Relaxed crystal structures

Sc7C2Cl10 (C2/m), relaxed in r2SCAN:
{"group": "C2/m", "cell": {"a": 18.794, "b": 3.508, "c": 11.923, "beta": 100.05}, "sites": [["Sc", "2a", 0, 0, 0], ["Sc", "4i", 0.1817, 0, 0.5073], ["Sc", "4i", 0.3006, 0, 0.7212], ["Sc", "4i", 0.3433, 0, 0.2693], ["C", "4i", 0.2604, 0, 0.3753], ["Cl", "4i", 0.0743, 0, 0.6274], ["Cl", "4i", 0.1215, 0, 0.1352], ["Cl", "4i", 0.215, 0, 0.8718], ["Cl", "4i", 0.4035, 0, 0.6138], ["Cl", "4i", 0.4516, 0, 0.1204]]}
